Relaxed structures from a DFT study of the aqueous cleavage of the Ge-Si bond of Ge(SiH3)(OH)2-SiH3 (a cluster model of SiGe) by HF2⁻; no further explicit waters

They can include metastable forms and fragments. Learned potentials proposed many of the starting structures.

The reactants' complex (2 F, 1 Ge, 9 H, 2 O and 2 Si atoms, charge -1, singlet), relaxed in B3LYP-D4 in a continuum of water:
16
pbc="F F F"
O -1.78 -0.174 0.052
Ge -0.085 0.4 -0.294
O 0.63 -0.801 -1.466
Si 1.193 0.338 1.747
Si -0.338 2.433 -1.54
F 0.38 -3.217 -0.256
F -1.509 -2.724 0.932
H -1.762 -1.083 0.435
H 0.629 -1.705 -1.072
H 2.595 0.74 1.466
H 0.602 1.277 2.734
H 1.174 -1.04 2.3
H 0.999 2.915 -1.97
H -0.981 3.46 -0.683
H -1.184 2.173 -2.732
H -0.563 -2.991 0.346

The products' complex (2 F, 1 Ge, 9 H, 2 O and 2 Si atoms, charge -1, singlet), relaxed in B3LYP-D4 in a continuum of water:
16
pbc="F F F"
O 1.483 0.585 -0.951
Ge 1.307 -0.269 0.644
O 2.901 -0.745 1.387
Si -0.779 -0.86 1.647
Si -1.71 1.317 -1.784
F 1.469 1.404 1.501
F 1.296 -1.968 -0.307
H 1.429 -0.075 -1.659
H 3.119 -1.642 1.087
H -1.729 -1.3 0.596
H -0.531 -1.994 2.575
H -1.371 0.269 2.407
H -0.845 2.238 -2.56
H -3.129 1.578 -2.136
H -1.527 1.553 -0.332
H -1.383 -0.09 -2.115

An intermediate (2 F, 1 Ge, 9 H, 2 O and 2 Si atoms, charge -1, singlet), relaxed in B3LYP-D4 in a continuum of water:
16
pbc="F F F"
O 0.242 1.604 -0.706
Ge -0.368 0.081 0.484
O -1.136 1.365 1.551
Si 1.81 -0.653 1.167
Si -1.742 -0.874 -1.228
F -1.135 -1.278 1.728
F 1.537 1.032 -2.601
H 0.722 2.283 -0.206
H -1.547 0.907 2.301
H 2.007 -2.069 0.759
H 1.912 -0.573 2.649
H 2.901 0.164 0.572
H -3.165 -0.757 -0.813
H -1.414 -2.316 -1.38
H -1.578 -0.21 -2.548
H 0.954 1.294 -1.729

An intermediate (2 F, 1 Ge, 9 H, 2 O and 2 Si atoms, charge -1, singlet), relaxed in B3LYP-D4 in a continuum of water:
16
pbc="F F F"
O -0.289 1.433 0.474
Ge -1.272 0.421 -0.625
O -1.688 1.599 -1.903
Si -0.415 -1.737 -1.206
Si 1.728 -0.638 1.887
F -2.817 0.229 0.274
F 0.542 3.681 -0.08
H 0.206 2.77 0.128
H -2.153 1.188 -2.651
H -0.443 -2.564 0.018
H 0.958 -1.528 -1.712
H -1.3 -2.291 -2.257
H 1.126 -1.701 2.798
H 2.607 -1.558 1.049
H 2.806 -0.132 2.838
H 0.404 0.827 0.967
